Relaxed crystal structures

BaTe2O7 (Imma), relaxed in r2SCAN:
{"group": "Imma", "cell": {"a": 7.551, "b": 10.23, "c": 8.043}, "sites": [["Ba", "4a", 0, 0, 0], ["Te", "4c", 0.25, 0.25, 0.25], ["Te", "4b", 0, 0, 0.5], ["O", "4e", 0, 0.25, 0.164], ["O", "8h", 0, 0.4138, 0.694], ["O", "16j", 0.199, 0.12, 0.4134]]}

BaTe2O7 (P2/c), relaxed in r2SCAN:
{"group": "P2/n", "cell": {"a": 11.493, "b": 5.025, "c": 5.885, "beta": 121.72}, "sites": [["Ba", "2f", 0.75, 0.1938, 0.25], ["Te", "4g", 0.0754, 0.2534, 0.0008], ["O", "2e", 0.25, 0.0814, 0.25], ["O", "4g", 0.0044, 0.074, 0.2064], ["O", "4g", 0.1069, 0.5709, 0.2148], ["O", "4g", 0.1354, 0.3526, 0.7839]]}
